Relaxed crystal structures

Hf2TiN (Immm), relaxed in r2SCAN:
{"group": "Immm", "cell": {"a": 3.268, "b": 4.086, "c": 9.719}, "sites": [["Hf", "4i", 0, 0, 0.3443], ["Ti", "2a", 0, 0, 0], ["N", "2d", 0.5, 0, 0.5]]}

Hf2TiN (P63/mmc), relaxed in r2SCAN:
{"group": "P6_3/mmc", "cell": {"a": 3.156, "c": 14.994}, "sites": [["Hf", "4f", "1/3", "2/3", 0.5883], ["Ti", "2c", "1/3", "2/3", 0.25], ["N", "2a", 0, 0, 0]]}

Hf2ZrN (Immm), relaxed in r2SCAN:
{"group": "Immm", "cell": {"a": 3.242, "b": 4.605, "c": 9.469}, "sites": [["Hf", "4i", 0, 0, 0.3406], ["Zr", "2a", 0, 0, 0], ["N", "2d", 0.5, 0, 0.5]]}

Hf2ZrN (Cmmm), no spin, relaxed in r2SCAN:
{"group": "Cmmm", "cell": {"a": 4.859, "b": 9.08, "c": 3.2}, "sites": [["Hf", "4i", 0, 0.1615, 0], ["Zr", "2c", 0.5, 0, 0.5], ["N", "2d", 0, 0, 0.5]]}

ZrTa2N (P4/nmm), relaxed in r2SCAN:
{"group": "P4/nmm", "origin": 2, "cell": {"a": 3.323, "c": 11.156}, "sites": [["Zr", "2c", 0.25, 0.25, 0.0991], ["Ta", "2c", 0.25, 0.25, 0.4263], ["Ta", "2c", 0.25, 0.25, 0.7122], ["N", "2c", 0.25, 0.25, 0.8998]]}

ZrMo2N (P4/nmm), relaxed in r2SCAN:
{"group": "P4/nmm", "origin": 2, "cell": {"a": 3.19, "c": 11.005}, "sites": [["Zr", "2c", 0.25, 0.25, 0.1136], ["Mo", "2c", 0.25, 0.25, 0.4233], ["Mo", "2c", 0.25, 0.25, 0.7038], ["N", "2c", 0.25, 0.25, 0.9054]]}

Zr2ZnN (Cmcm), relaxed in r2SCAN:
{"group": "Cmcm", "cell": {"a": 3.282, "b": 17.129, "c": 4.44}, "sites": [["Zr", "4c", 0, 0.106, 0.25], ["Zr", "4c", 0, 0.2902, 0.25], ["Zn", "4c", 0, 0.461, 0.25], ["N", "4c", 0, 0.6975, 0.25]]}

Zr2ZnN (P63/mmc), relaxed in r2SCAN:
{"group": "P6_3/mmc", "cell": {"a": 3.282, "c": 13.971}, "sites": [["Zr", "4f", "1/3", "2/3", 0.5885], ["Zn", "2c", "1/3", "2/3", 0.25], ["N", "2a", 0, 0, 0]]}

Zr2ZnN (P63/mmc), relaxed in PBEsol:
{"group": "P6_3/mmc", "cell": {"a": 3.255, "c": 13.869}, "sites": [["Zr", "4f", "1/3", "2/3", 0.5883], ["Zn", "2c", "1/3", "2/3", 0.25], ["N", "2a", 0, 0, 0]]}

Hf2ZnN (Cmcm), relaxed in r2SCAN:
{"group": "Cmcm", "cell": {"a": 3.227, "b": 16.951, "c": 4.376}, "sites": [["Hf", "4c", 0, 0.1068, 0.25], ["Hf", "4c", 0, 0.2915, 0.25], ["Zn", "4c", 0, 0.4611, 0.25], ["N", "4c", 0, 0.6984, 0.25]]}

Hf2ZnN (P63/mmc), no spin, relaxed in r2SCAN:
{"group": "P6_3/mmc", "cell": {"a": 3.222, "c": 13.822}, "sites": [["Hf", "4f", "1/3", "2/3", 0.5894], ["Zn", "2c", "1/3", "2/3", 0.25], ["N", "2a", 0, 0, 0]]}
